Relaxed crystal structures

NaCu3Hf2O6 (C2/m), relaxed in r2SCAN:
{"group": "C2/m", "cell": {"a": 5.689, "b": 9.873, "c": 6.089, "beta": 108.32}, "sites": [["Na", "2a", 0, 0, 0], ["Hf", "4g", 0, 0.3336, 0], ["Cu", "2d", 0, 0.5, 0.5], ["Cu", "4h", 0, 0.1868, 0.5], ["O", "4i", 0.4372, 0, 0.187], ["O", "8j", 0.876, 0.1866, 0.1853]]}

Li7CuHf4O12 (P2), relaxed in r2SCAN:
{"group": "P2", "cell": {"a": 5.388, "b": 9.012, "c": 5.376, "beta": 112.4}, "sites": [["Hf", "1a", 0, 0.091, 0], ["Hf", "1b", 0, 0.9072, 0.5], ["Hf", "1c", 0.5, 0.5916, 0], ["Hf", "1d", 0.5, 0.4067, 0.5], ["Li", "1a", 0, 0.4214, 0], ["Li", "1b", 0, 0.5721, 0.5], ["Li", "1c", 0.5, 0.9258, 0], ["Li", "1d", 0.5, 0.0759, 0.5], ["Cu", "1a", 0, 0.7386, 0], ["Li", "1b", 0, 0.2581, 0.5], ["Li", "1c", 0.5, 0.2406, 0], ["Li", "1d", 0.5, 0.7634, 0.5], ["O", "2e", 0.25, 0.2487, 0.2503], ["O", "2e", 0.7319, 0.7504, 0.2671], ["O", "2e", 0.2693, 0.5695, 0.2353], ["O", "2e", 0.7721, 0.0738, 0.2354], ["O", "2e", 0.7291, 0.4242, 0.2634], ["O", "2e", 0.2336, 0.9281, 0.2675]]}

CaAu2HfO4 (P2/m), relaxed in r2SCAN:
{"group": "P2/m", "cell": {"a": 6.011, "b": 3.352, "c": 6.403, "beta": 108.52}, "sites": [["Hf", "1a", 0, 0, 0], ["Ca", "1e", 0.5, 0.5, 0], ["Au", "1g", 0.5, 0, 0.5], ["Au", "1f", 0, 0.5, 0.5], ["O", "2m", 0.3524, 0, 0.1672], ["O", "2n", 0.9187, 0.5, 0.1678]]}

Au4Hf3O8 (R-3m), relaxed in r2SCAN:
{"group": "R-3m", "cell": {"a": 6.517, "c": 18.44}, "sites": [["Hf", "9e", 0.5, 0, 0], ["Au", "3b", 0, 0, 0.5], ["Au", "9d", 0.5, 0, 0.5], ["O", "6c", 0, 0, 0.3896], ["O", "18h", 0.4819, 0.5181, 0.3897]]}

Hf2(O2)(PO4)2 (Cmce), relaxed in r2SCAN:
{"group": "Cmce", "cell": {"a": 6.57, "b": 8.76, "c": 11.891}, "sites": [["Hf", "8f", 0, 0.2068, 0.066], ["P", "8f", 0, 0.4005, 0.8558], ["O", "16g", 0.1784, 0.326, 0.9227], ["O", "8f", 0, 0.572, 0.8693], ["O", "8f", 0, 0.3504, 0.7352], ["O", "8f", 0, 0.9638, 0.057]]}

NaAgAu2Hf2O6 (C2/m), relaxed in r2SCAN:
{"group": "C2/m", "cell": {"a": 5.712, "b": 9.848, "c": 6.582, "beta": 108.47}, "sites": [["Na", "2a", 0, 0, 0], ["Hf", "4g", 0, 0.3363, 0], ["Ag", "2d", 0, 0.5, 0.5], ["Au", "4h", 0, 0.1823, 0.5], ["O", "4i", 0.428, 0, 0.1656], ["O", "8j", 0.8741, 0.1878, 0.1742]]}

AuHf2(PO4)3 (R-3c), relaxed in r2SCAN:
{"group": "R-3c", "cell": {"a": 8.827, "c": 22.876}, "sites": [["Au", "6b", 0, 0, 0], ["Hf", "12c", 0, 0, 0.1456], ["P", "18e", 0.2888, 0, 0.25], ["O", "36f", 0.1806, 0.9798, 0.1954], ["O", "36f", 0.1957, 0.1704, 0.0891]]}

AuHf2(PO4)3 (C2), relaxed in r2SCAN:
{"group": "C2", "cell": {"a": 15.394, "b": 8.902, "c": 9.165, "beta": 124.11}, "sites": [["Au", "4c", 0.829, 0.0126, 0.2562], ["Hf", "4c", 0.8864, -0.0013, 0.6828], ["Hf", "4c", 0.6029, 0.0023, 0.8194], ["P", "2a", 0, 0.2841, 0], ["P", "2b", 0, 0.217, 0.5], ["P", "4c", 0.1424, 0.8555, 0.0049], ["P", "4c", 0.3589, 0.1444, 0.501], ["O", "4c", 0.9315, 0.1853, 0.8368], ["O", "4c", 0.0382, 0.9234, 0.8605], ["O", "4c", 0.8353, 0.8841, 0.8135], ["O", "4c", 0.5627, 0.8103, 0.6656], ["O", "4c", 0.4548, 0.0736, 0.6649], ["O", "4c", 0.6406, 0.1089, 0.662], ["O", "4c", 0.9217, 0.1117, 0.5101], ["O", "4c", 0.8617, 0.8144, 0.5285], ["O", "4c", 0.7395, 0.0791, 0.5204], ["O", "4c", 0.5716, 0.8831, 0.9741], ["O", "4c", 0.6454, 0.1881, 0.9759], ["O", "4c", 0.767, 0.9331, 1]]}
